Relaxed structures: amorphous SiO2/HfO2 with an oxide layer of 50% P and 50% Sr

Each slab has the added oxide between SiO2 below and HfO2 above. Learned potentials melted, quenched and relaxed it. DFT then relaxed only its middle, for up to 12 steps.

A slab (Hf24O110P4Si24Sr4), relaxed in r2SCAN:
166
Lattice="10.5 0 0 0 10.5 0 0 0 30" pbc="T T F"
O 2.104 0.169 5.519
O 1.002 2.716 5.456
O 2.278 7.878 5.478
O 9.487 4.816 5.573
O 1.642 5.239 5.585
O 3.65 2.209 5.721
O 10.461 9.365 5.78
Si 0.465 4.179 5.998
Si 2.14 1.703 6.071
Si 1.547 9.244 6.06
O 7.857 9.764 6.127
O 6.905 5.936 6.221
O 4.192 6.049 6.163
Si 2.596 6.413 6.183
O 9.032 7.354 6.164
O 5.622 3.816 6.32
Si 8.516 5.862 6.434
O 6.033 1.217 6.493
Si 9.152 8.893 6.592
Si 4.952 2.414 6.669
Si 5.515 5.344 6.836
Si 6.982 0.121 7.195
O 0.287 3.91 7.588
O 2.01 1.713 7.707
O 2.138 6.531 7.738
O 1.738 9.137 7.663
O 8.753 5.523 7.998
O 6.092 9.52 8.025
O 8.085 0.843 8.178
O 4.447 2.524 8.219
O 9.304 9.105 8.227
O 5.449 5.414 8.472
O 3.814 0.083 8.587
Si 2.284 7.912 8.56
Si 3.244 1.565 8.749
Si 9.769 4.477 8.688
O 3.886 8.082 8.809
Si 4.805 9.402 8.996
Si 8.949 10.394 9.19
O 8.879 3.359 9.424
O 0.187 5.229 9.751
O 10.264 0.513 9.942
O 1.543 7.849 9.989
Si 5.459 5.477 10.099
O 2.845 1.901 10.238
O 7.949 10.128 10.469
O 6.812 4.621 10.636
O 4.081 4.693 10.616
O 5.165 9.594 10.578
Si 8.066 3.637 10.796
O 5.666 6.88 10.753
O 7.513 2.231 11.288
Si 0.099 5.21 11.344
Si 1.05 7.903 11.523
Si 0.054 0.373 11.572
Si 7.773 0.684 11.731
Si 2.783 1.62 11.822
O 9.207 4.419 11.767
O 1.544 4.683 11.837
O 10.373 6.774 11.757
O 0.443 9.339 11.835
Si 3.187 4.46 11.937
O 1.231 1.327 12.109
Si 5.061 10.06 12.11
Sr 7.488 6.994 12.195
O 3.698 0.393 12.298
O 9.244 0.814 12.404
O 6.396 0.371 12.502
O 3.319 2.958 12.524
O 2.228 7.561 12.558
O 3.7 5.463 13.097
O 4.98 8.88 13.238
O 8.261 9.036 13.232
Si 2.693 6.541 13.745
O 8.862 6.921 14.317
P 8.893 8.489 14.489
O 6.071 7.17 14.569
O 1.568 5.98 14.697
O 3.593 7.521 14.749
P 4.995 8.233 14.666
O 10.244 9.057 14.903
O 7.758 4.509 15.702
O 1.129 1.985 15.759
Sr 0.149 4.369 15.848
O 7.987 8.676 15.772
O 4.989 9.208 15.822
Hf 7.59 6.601 16.098
Sr 1.509 7.976 16.192
O 2.326 10.367 16.719
O 8.95 2.596 16.78
P 1.912 1.353 16.859
P 7.666 3.488 16.867
O 9.419 6.384 16.928
O 6.352 2.784 17.024
O 3.21 2.102 17.183
O 6.14 6.562 17.332
Sr 9.484 10.012 17.336
Hf 4.284 9.721 17.883
O 3.183 7.928 17.972
O 0.953 1.393 18.178
O 8.07 4.247 18.218
O 3.138 4.786 18.263
O 0.6 8.147 18.424
O 5.314 0.911 18.625
Hf 4.51 2.913 18.558
O 0.287 4.582 18.577
O 5.527 4.594 18.746
Hf 4.52 6.402 18.655
O 5.439 8.447 18.807
O 8.484 8.369 18.8
Hf 9.736 6.704 18.863
O 8.584 1.011 18.961
Hf 9.599 2.813 18.988
O 3.057 10.047 19.522
O 3.027 2.771 19.929
Hf 1.913 4.705 19.871
Hf 1.936 8.213 19.895
Hf 6.924 1.195 20.021
Hf 6.995 8.054 20.028
Hf 1.83 1.066 20.119
Hf 7.018 4.629 20.065
O 8.244 6.223 20.128
O 3.051 6.478 20.166
O 8.272 3.028 20.413
O 0.517 2.75 20.476
O 5.73 2.827 20.45
O 0.586 6.439 20.451
O 5.747 6.405 20.465
O 0.711 9.91 20.553
O 6.369 9.897 20.619
O 1.776 1.143 22.165
O 7.023 1.139 22.153
O 1.779 4.641 22.172
O 7.026 4.646 22.155
O 1.776 8.136 22.165
O 7.024 8.138 22.16
O 4.496 1.132 22.353
O 9.751 1.142 22.355
O 4.501 4.635 22.362
O 9.752 4.638 22.359
O 4.5 8.132 22.359
O 9.751 8.14 22.353
Hf 5.612 2.884 22.637
Hf 0.37 6.389 22.65
Hf 5.618 6.385 22.647
Hf 0.367 9.889 22.644
Hf 5.613 9.884 22.642
Hf 0.369 2.89 22.653
Hf 3.032 1.131 23.75
Hf 8.279 1.139 23.738
Hf 8.279 4.638 23.742
Hf 8.282 8.139 23.741
Hf 3.035 4.632 23.755
Hf 3.032 8.131 23.75
O 1.74 2.884 24.128
O 6.987 2.891 24.104
O 1.74 6.391 24.127
O 6.989 6.39 24.121
O 1.74 9.888 24.116
O 6.988 9.895 24.111
O 4.183 2.878 24.172
O 9.427 2.888 24.174
O 4.183 6.381 24.177
O 9.429 6.391 24.168
O 4.183 9.881 24.175
O 9.429 9.889 24.167

A slab (Hf24O110P4Si24Sr4), relaxed in r2SCAN:
166
Lattice="10.5 0 0 0 10.5 0 0 0 30" pbc="T T F"
O 3.56 4.599 5.335
O 1.228 3.155 5.537
O 6.222 5.467 5.589
O 5.62 2.829 5.661
O 1.014 5.761 5.688
O 0.452 0.403 5.932
O 6.392 0.08 6.046
Si 5.069 4.354 5.981
Si 2.032 4.522 5.986
O 8.871 6.285 6.002
O 6.923 8.059 6.11
O 0.21 8.219 6.192
Si 7.275 6.494 6.344
Si 0.953 1.858 6.498
Si 10.4 6.647 6.489
Si 6.131 1.59 6.613
Si 7.186 9.444 6.925
Si 10.399 9.663 6.865
O 8.786 9.761 7.035
O 2.431 1.623 7.108
O 7.603 1.926 7.172
O 10.278 2.245 7.553
O 4.848 4.446 7.588
O 2.263 4.556 7.598
O 5.017 1.381 7.766
O 8.531 4.134 7.928
O 7.056 6.276 7.935
Si 8.781 2.547 8.06
O 0.083 6.417 8.099
Si 3.51 1.493 8.3
O 0.661 9.747 8.31
O 6.623 9.384 8.46
Si 3.548 4.322 8.557
Si 7.683 5.137 8.866
O 3.064 0.186 9.109
O 3.448 2.837 9.205
Si 1.714 9.866 9.543
O 8.909 2.342 9.648
O 3.534 5.43 9.701
Si 10.239 6.37 9.677
O 6.563 4.483 9.83
O 8.821 5.639 9.909
O 2.292 8.452 10.107
Si 6.78 9.602 10.053
O 8.005 0.114 10.256
O 0.96 5.618 10.404
O 9.913 7.775 10.439
O 5.44 10.21 10.684
O 0.897 0.01 10.839
O 7.307 8.272 10.843
Si 8.264 1.558 10.914
Si 2.47 5.431 10.921
O 6.822 2.263 11.206
Si 6.521 3.841 11.325
O 2.476 3.916 11.552
Si 8.738 8.025 11.571
Si 2.625 8.212 11.707
O 3.769 1.487 11.832
O 5.011 3.945 11.879
O 2.96 6.636 11.876
Si 4.686 0.092 12.098
O 9.137 1.557 12.229
Si 3.732 3.053 12.228
O 3.672 9.295 12.249
Si 0.388 9.817 12.239
O 9.334 9.359 12.342
O 7.495 4.556 12.366
O 1.248 8.478 12.521
Sr 0.513 2.872 12.728
O 8.516 6.94 12.734
O 10.096 4.855 13.079
Si 8.635 5.373 13.189
O 5.611 0.292 13.35
O 0.847 0.352 13.445
O 3.365 3.255 13.77
Sr 7.735 0.614 14.316
O 3.587 6.269 14.712
O 8.155 5.309 14.797
P 0.577 0.391 15.015
O 0.151 1.882 15.221
O 7.905 2.816 15.235
Hf 4.024 4.325 15.275
O 5.938 4.299 15.307
O 9.944 9.936 15.303
P 7.46 4.175 15.636
O 1.848 0.262 15.793
P 3.35 6.966 16.076
O 6.323 9.809 16.224
O 7.038 7.37 16.276
O 2.038 7.604 16.272
O 4.503 8.083 16.302
O 3.237 2.921 16.408
Sr 9.557 7.733 16.543
P 6.074 8.392 16.739
Hf 1.372 2.488 16.863
O 3.717 5.709 16.986
Sr 4.035 0.348 17.06
O 7.639 4.521 17.094
O 0.735 4.241 17.284
O 5.963 8.55 18.274
O 1.939 1.453 18.392
O 8.829 8.898 18.468
O 8.745 1.169 18.631
O 5.728 0.861 18.666
O 9.247 6.374 18.65
O 2.058 6.501 18.853
O 5.633 5.91 18.986
Hf 7.402 10.232 18.995
Hf 7.577 5.063 19.116
Hf 0.432 5.197 19.069
Hf 3.692 5.172 19.128
O 4.24 3.291 19.369
O 9.426 3.978 19.585
O 1.912 4.071 19.896
O 7.053 3.393 20.027
O 3.875 8.631 20.09
Hf 5.524 2.044 20.238
Hf 9.177 7.832 20.213
Hf 2.138 2.133 20.277
Hf 8.961 2.179 20.264
Hf 5.581 7.604 20.271
O 0.424 8.837 20.265
Hf 2.067 7.803 20.404
O 7.26 8.817 20.5
O 7.49 6.285 20.737
O 7.329 0.932 20.799
O 3.777 1.099 20.841
O 0.321 1.427 20.769
O 3.849 6.181 20.831
O 0.3 6.325 20.822
O 5.576 2.242 22.449
O 2.09 7.488 22.445
O 5.583 7.491 22.445
O 2.074 2.239 22.452
O 9.068 2.245 22.453
O 9.076 7.493 22.451
O 2.082 4.961 22.644
O 5.582 4.963 22.647
O 2.079 10.213 22.641
O 5.583 10.216 22.64
O 9.081 10.215 22.643
O 9.082 4.966 22.654
Hf 0.329 0.829 22.934
Hf 3.83 0.83 22.929
Hf 7.33 0.834 22.932
Hf 0.334 6.076 22.934
Hf 3.834 6.079 22.931
Hf 7.33 6.082 22.937
Hf 2.08 3.492 24.037
Hf 5.579 3.493 24.037
Hf 9.078 3.493 24.041
Hf 2.084 8.741 24.029
Hf 5.583 8.744 24.029
Hf 9.081 8.745 24.034
O 0.324 2.197 24.407
O 3.829 2.199 24.404
O 7.323 2.2 24.41
O 0.339 7.447 24.401
O 3.838 7.449 24.402
O 7.328 7.452 24.409
O 0.334 4.639 24.467
O 3.828 4.642 24.462
O 7.329 4.644 24.466
O 0.332 9.888 24.46
O 3.831 9.892 24.454
O 7.333 9.894 24.457

A slab (Hf24O110P4Si24Sr4), relaxed in r2SCAN:
166
Lattice="10.5 0 0 0 10.5 0 0 0 30" pbc="T T F"
O 8.038 7.598 5.389
O 9.515 9.741 5.412
O 1.297 8.131 5.475
O 1.598 0.231 5.639
O 1.614 5.299 5.592
O 8.597 4.931 5.775
O 2.584 2.646 5.889
O 6.602 9.758 5.868
Si 8.099 9.102 6.019
Si 0.568 9.525 5.973
Si 1.216 6.733 6.316
O 4.185 0.449 6.35
O 0.085 3.268 6.387
Si 1.607 3.85 6.397
Si 8.619 6.443 6.353
Si 2.69 1.112 6.472
O 10.165 6.702 6.755
Si 9.147 3.828 6.851
O 7.977 2.748 7.017
Si 5.559 10.349 7.008
O 8.351 9.051 7.631
O 0.426 9.484 7.599
O 7.773 6.522 7.726
O 2.138 6.81 7.651
O 6.371 1.012 7.755
O 2.039 4.202 7.915
O 2.243 1.185 8.041
O 9.152 0.88 8.217
Si 7.746 1.691 8.212
O 5.19 9.317 8.24
O 9.245 4.48 8.359
Si 9.56 9.828 8.387
Si 2.451 5.575 8.663
Si 8.066 5.465 8.907
O 4.051 5.562 8.909
O 6.657 4.666 8.986
Si 2.698 0.999 9.556
O 4.267 0.694 9.738
O 7.616 2.16 9.775
Si 5.289 5.014 9.769
Si 5.186 9.861 9.791
O 9.675 9.421 9.92
O 1.672 5.688 10.101
O 8.414 6.277 10.222
O 2.357 2.34 10.338
O 1.935 10.254 10.3
O 6.625 10.351 10.328
O 4.87 3.645 10.511
O 5.659 6.147 10.855
Si 7.242 1.185 11.026
O 4.685 8.862 10.959
Si 9.343 9.609 11.48
Si 1.202 5.391 11.657
O 8.543 0.504 11.777
Si 8.75 6.645 11.753
Si 2.219 2.569 11.94
O 10.203 5.988 11.948
Si 1.747 10.152 11.898
O 6.274 2.018 12.037
Si 5.128 3.204 12.047
O 1.167 3.78 11.956
O 8.645 8.257 11.985
O 0.267 9.603 12.286
Si 5.927 6.038 12.448
O 1.738 1.133 12.566
O 3.69 2.736 12.613
Si 4.398 8.7 12.558
O 2.777 9.103 12.624
O 7.541 6.146 12.728
O 2.193 5.991 12.758
O 5.565 4.517 12.889
O 5.008 7.263 13.033
O 5.104 9.825 13.535
O 1.215 3.721 14.698
Hf 1.901 5.795 14.752
O 0.223 6.795 14.812
Sr 1.12 9.012 14.788
P 4.912 10.133 15.113
O 3.828 4.774 15.319
O 2.89 7.414 15.305
O 3.398 10.262 15.392
O 5.624 0.926 15.469
O 6.433 5.007 15.712
O 9.439 3.554 15.862
O 5.367 8.905 15.899
P 0.46 3.558 16.02
Sr 8.86 6 16.178
P 5.003 4.993 16.253
O 0.957 2.301 16.766
Sr 7.465 2.308 16.798
O 0.867 4.924 16.751
Sr 3.531 1.839 16.95
Hf 3.591 8.278 16.98
O 1.563 8.938 17.017
O 4.847 6.298 17.116
O 5.015 3.891 17.374
O 9.186 1.079 18.291
O 7.788 6.727 18.349
O 3.797 9.85 18.288
O 10.389 7.042 18.544
O 7.391 3.883 18.583
O 2.579 7.151 18.561
O 2.139 3.617 18.733
O 10.034 3.8 18.713
Hf 6.253 5.484 18.748
O 1.497 0.277 18.948
Hf 0.529 2.024 18.95
Hf 0.995 8.765 18.867
O 6.589 10.14 18.887
Hf 0.86 5.317 18.98
O 5.429 7.691 19.091
O 4.312 1.902 19.479
P 5.977 9.022 19.702
O 9.666 9.102 19.877
Hf 3.274 0.249 20.048
Hf 8.492 0.412 20.028
O 4.617 5.292 19.991
Hf 8.816 7.123 20.028
Hf 3.457 3.54 20.188
Hf 8.59 3.69 20.203
Hf 3.617 7.111 20.264
O 9.899 5.462 20.466
O 9.841 1.93 20.555
O 7.318 1.983 20.647
O 2.156 5.537 20.615
O 7.299 5.506 20.608
O 7.2 8.653 20.625
O 2.184 8.791 20.58
O 2.069 1.992 20.696
O 4.793 9.314 20.653
O 3.246 0.199 22.293
O 8.497 0.198 22.297
O 3.244 3.699 22.295
O 8.496 3.698 22.299
O 3.246 7.198 22.291
O 8.498 7.197 22.297
O 0.718 0.198 22.485
O 5.968 0.199 22.489
O 0.716 3.699 22.489
O 5.966 3.696 22.489
O 0.717 7.199 22.488
O 5.97 7.197 22.488
Hf 1.832 1.95 22.776
Hf 7.084 1.949 22.781
Hf 1.832 5.45 22.775
Hf 7.083 5.446 22.779
Hf 1.833 8.948 22.774
Hf 7.084 8.948 22.779
Hf 4.496 0.197 23.879
Hf 9.749 0.197 23.88
Hf 4.495 3.696 23.879
Hf 9.746 3.698 23.883
Hf 4.497 7.197 23.876
Hf 9.747 7.198 23.881
O 3.2 5.453 24.25
O 3.202 8.951 24.248
O 0.394 1.946 24.303
O 3.201 1.95 24.251
O 5.643 1.947 24.306
O 8.453 1.95 24.256
O 0.394 5.449 24.304
O 5.641 5.446 24.301
O 8.451 5.449 24.255
O 0.395 8.948 24.302
O 5.643 8.947 24.302
O 8.452 8.951 24.254

A slab (Hf24O110P4Si24Sr4), relaxed in r2SCAN:
166
Lattice="10.5 0 0 0 10.5 0 0 0 30" pbc="T T F"
O 6.117 7.909 5.428
O 3.55 8.438 5.366
O 8.722 7.001 5.599
O 0.806 8.001 5.561
O 2.307 5.9 5.807
O 5.354 0.035 6.025
Si 2.321 7.546 5.988
O 6.654 5.325 6.069
Si 4.986 8.916 6.053
Si 7.18 6.887 6.158
O 6.625 2.439 6.43
Si 10.06 7.42 6.465
O 7.717 10.283 6.894
Si 6.469 0.862 6.95
O 0.992 3.598 7.001
Si 6.401 3.985 7.011
Si 1.484 5.181 7.056
O 0.138 6.085 7.226
O 9.618 8.591 7.517
O 4.889 4.062 7.581
O 7.299 7.582 7.644
O 2.421 7.739 7.603
O 4.834 8.659 7.659
Si 8.091 9.01 7.881
O 7.447 4.266 8.21
Si 1.266 2.675 8.336
O 2.571 5.163 8.282
O 0.709 1.144 8.449
O 2.777 10.134 8.446
O 2.889 2.609 8.527
Si 3.432 8.661 8.453
O 6.251 1.048 8.575
Si 3.678 4.028 8.647
Si 1.515 0.073 9.333
O 7.999 9.679 9.369
Si 7.905 4.482 9.718
O 0.816 3.374 9.766
O 5.575 9.294 9.802
Si 6.643 10.484 9.803
O 0.613 9.365 9.938
O 3.464 8.04 9.956
O 8.604 5.928 10.064
O 8.86 3.272 10.155
O 4.113 4.417 10.179
O 5.559 6.669 10.535
O 2.17 0.846 10.584
O 6.605 4.24 10.604
Si 4.915 8.127 10.672
Si 10.238 3.47 10.977
Si 5.333 5.111 10.988
O 6.593 0.401 11.4
Si 0.438 9.023 11.532
Si 9.281 6.2 11.552
O 10.303 4.935 11.698
O 10.157 7.599 11.672
Si 2.585 0.313 12.034
O 10.176 2.36 12.155
O 4.97 8.773 12.159
O 1.993 9.247 12.168
O 4.128 0.624 12.3
O 10.14 10.247 12.258
Si 5.509 10.309 12.507
O 5.384 5.163 12.599
O 8.039 6.144 12.601
Si 0.173 1.104 13.016
O 1.786 1.251 13.046
Si 6.6 5.978 13.419
O 6.045 7.308 13.975
O 5.835 10.389 14.071
O 10.423 0.866 14.62
O 6.922 4.897 14.647
Sr 3.872 8.091 14.61
O 9.447 3.529 14.79
O 0.582 8.946 15.141
O 0.012 5.894 15.237
O 2.334 0.219 15.482
P 0.862 10.367 15.543
O 7.943 9.978 15.638
P 9.955 4.592 15.711
Si 6.357 10.074 15.66
Sr 9.049 7.896 16.066
P 7.035 5.094 16.185
O 5.515 8.79 16.169
O 3.127 4.486 16.307
Sr 8.622 1.747 16.427
Sr 3.672 2.061 16.407
O 8.569 5.124 16.525
O 6.542 6.467 16.583
O 5.911 0.794 16.651
O 0.247 3.914 16.85
O 6.39 3.873 16.813
O 3.634 6.964 16.814
O 0.258 0.256 16.907
P 3.327 5.551 17.319
Hf 5.491 7.745 17.993
O 4.508 5.242 18.303
O 2.159 5.659 18.407
O 4.409 9.453 18.415
O 9.661 8.649 18.467
O 1.967 2.062 18.629
O 9.918 2.062 18.645
O 4.67 2.17 18.617
O 6.938 9.046 18.588
O 7.251 2.07 18.703
O 10.085 5.65 18.809
O 1.756 9.076 18.832
Hf 5.852 0.408 18.885
Hf 0.541 3.774 18.91
O 7.101 5.509 18.898
Hf 0.671 0.36 18.961
Hf 6.054 3.799 19.014
Hf 0.538 7.376 19.206
O 4.426 7.348 19.815
Hf 8.381 8.951 20.149
Hf 3.313 9.138 20.133
Hf 8.583 2.009 20.236
Hf 3.329 2.128 20.195
O 9.687 0.177 20.29
Hf 3.411 5.596 20.27
Hf 8.525 5.616 20.254
O 4.468 0.391 20.428
O 9.69 3.784 20.413
O 1.957 3.938 20.519
O 4.531 3.909 20.469
O 7.165 0.283 20.588
O 1.95 0.41 20.634
O 7.215 3.722 20.706
O 2.016 7.234 20.677
O 7.259 7.337 20.732
O 9.761 7.389 20.675
O 3.109 2.083 22.331
O 8.358 2.08 22.33
O 3.11 5.572 22.33
O 8.358 5.577 22.329
O 3.112 9.072 22.325
O 8.365 9.075 22.329
O 0.579 2.075 22.52
O 5.83 2.077 22.524
O 0.58 5.574 22.521
O 5.831 5.575 22.526
O 0.585 9.075 22.528
O 5.835 9.074 22.518
Hf 1.696 0.327 22.81
Hf 6.948 0.327 22.806
Hf 1.699 3.826 22.812
Hf 6.948 3.826 22.812
Hf 1.699 7.324 22.808
Hf 6.951 7.324 22.811
Hf 4.361 2.075 23.917
Hf 9.61 2.076 23.915
Hf 4.362 5.573 23.918
Hf 9.613 5.575 23.915
Hf 4.364 9.073 23.91
Hf 9.611 9.074 23.917
O 0.255 0.327 24.339
O 3.065 0.328 24.281
O 5.506 0.322 24.331
O 8.312 0.329 24.282
O 0.26 3.823 24.338
O 3.066 3.833 24.291
O 5.51 3.822 24.342
O 8.317 3.833 24.288
O 0.261 7.323 24.338
O 3.068 7.326 24.28
O 5.511 7.327 24.338
O 8.319 7.327 24.287

A slab (Hf24O110P4Si24Sr4), relaxed in r2SCAN:
166
Lattice="10.5 0 0 0 10.5 0 0 0 30" pbc="T T F"
O 10.174 3.996 5.364
O 0.719 6.55 5.432
O 10.313 9.225 5.524
O 7.575 3.194 5.666
O 2.319 4.42 5.742
O 6.128 1.006 5.842
O 9.475 1.37 5.755
O 4.923 3.544 6.016
Si 0.816 5 5.996
Si 9.132 2.937 6.072
Si 0.765 8.012 6.135
O 2.261 8.677 6.195
Si 6.217 2.586 6.343
O 4.152 6.164 6.284
Si 10.264 0.127 6.409
O 5.412 8.695 6.418
Si 3.755 4.588 6.515
O 3.888 0.28 6.595
O 1.303 0.606 6.625
Si 5.433 10.312 6.736
Si 2.505 10.096 6.997
Si 4.936 7.294 7.161
O 0.504 5.069 7.594
O 6.242 6.45 7.608
O 9.269 3.171 7.676
O 0.287 7.834 7.68
O 9.679 10.195 7.871
O 6.409 2.52 7.968
O 8.171 8.088 8.029
O 3.454 4.271 8.079
O 6.099 10.469 8.219
Si 9.619 8.668 8.429
Si 9.75 4.507 8.461
O 4.032 7.667 8.465
O 8.523 5.543 8.588
Si 7.463 6.754 8.601
O 2.544 9.824 8.589
Si 6.594 1.3 9.029
Si 3.304 8.707 9.444
O 8.074 1.182 9.719
Si 3.437 4.02 9.662
O 10.135 4.207 10.006
O 9.805 8.438 10.007
O 6.862 7.086 10.067
O 2.483 5.296 10.192
O 5.624 1.575 10.285
O 4.933 4.458 10.26
O 2.943 2.714 10.393
O 2.197 8.044 10.411
O 4.398 9.413 10.401
Si 8.641 1.134 11.26
O 9.937 2.084 11.494
Si 10.139 3.711 11.544
Si 9.482 8.653 11.579
Si 6.832 7.146 11.683
O 8.926 10.142 11.729
Si 2.243 5.192 11.755
Si 5.869 1.638 11.869
Si 5.108 4.558 11.859
Si 1.901 8.114 11.993
Si 4.631 9.352 11.994
O 8.363 7.583 12.101
O 7.425 1.597 12.231
O 1.113 4.09 12.183
O 6.167 5.734 12.155
O 5.824 8.309 12.26
O 0.432 8.682 12.333
O 4.991 0.385 12.486
O 5.343 3.043 12.49
O 9.032 4.382 12.493
O 1.841 6.577 12.504
O 3.627 4.817 12.552
O 3.145 8.99 12.641
Sr 2.727 1.843 12.731
P 8.807 4.643 14.124
O 7.349 4.851 14.3
O 9.765 5.761 14.482
O 1.741 2.754 14.643
O 9.225 3.341 14.841
Sr 1.807 5.211 14.835
O 3.903 1.681 15.061
Sr 5.876 3.187 15.601
O 3.789 6.441 15.678
P 2.693 2.337 15.796
O 3.219 3.708 16.413
O 9.288 9.045 16.424
O 9.412 1.092 16.458
O 1.992 1.484 16.833
O 0.648 4.455 16.802
O 5.773 5.267 16.784
Hf 9.432 3.163 16.944
P 4.742 6.424 16.854
Sr 9.743 6.766 16.995
O 5.461 7.757 17.139
P 9.136 10.306 17.227
O 7.403 2.629 17.433
O 8.514 4.879 17.613
O 7.676 10.341 17.835
Hf 2.207 4.662 18.11
O 3.874 6.043 18.139
O 1.063 6.345 18.526
O 10.166 10.296 18.455
O 10.369 2.578 18.623
Hf 6.801 4.526 18.621
O 5.307 3.001 18.753
O 2.459 9.884 18.85
Hf 6.499 8.473 18.877
Hf 1.568 1.123 18.974
O 2.514 2.95 19.022
O 5.408 10.202 19.004
Hf 6.725 1.412 19.138
O 6.316 6.416 19.218
O 8.286 8.489 19.631
O 7.772 3.431 19.96
O 2.827 5.114 20.217
O 8.299 0.97 20.299
Hf 4.49 6.368 20.334
Hf 3.79 9.763 20.291
Hf 4.103 2.901 20.411
Hf 1.257 6.528 20.435
Hf 9.508 9.819 20.401
Hf 9.588 2.9 20.45
O 2.949 7.766 20.477
O 2.993 1.124 20.559
O 5.437 8.272 20.691
O 0.316 1.126 20.781
O 0.197 4.647 20.847
O 5.556 1.47 20.857
O 5.35 4.603 20.878
O 0.289 8.254 20.89
O 4.257 2.938 22.515
O 9.508 2.94 22.52
O 4.249 6.424 22.518
O 9.499 6.424 22.52
O 4.256 9.928 22.517
O 9.508 9.928 22.518
O 1.531 2.93 22.71
O 6.782 2.933 22.712
O 1.525 6.426 22.714
O 6.775 6.432 22.719
O 1.532 9.925 22.706
O 6.778 9.929 22.713
Hf 0.418 1.177 23
Hf 5.667 1.182 23.001
Hf 0.408 4.677 23.006
Hf 5.661 4.681 23.005
Hf 0.413 8.175 23.002
Hf 5.661 8.179 23.005
Hf 2.999 2.929 24.098
Hf 8.25 2.932 24.102
Hf 2.994 6.425 24.102
Hf 8.245 6.43 24.105
Hf 2.998 9.925 24.098
Hf 8.248 9.929 24.099
O 1.851 1.175 24.525
O 4.29 1.181 24.466
O 7.101 1.181 24.528
O 9.541 1.182 24.466
O 1.844 4.676 24.532
O 4.285 4.678 24.476
O 7.094 4.68 24.534
O 9.535 4.68 24.481
O 1.847 8.178 24.53
O 4.286 8.177 24.473
O 7.097 8.184 24.535
O 9.538 8.177 24.471
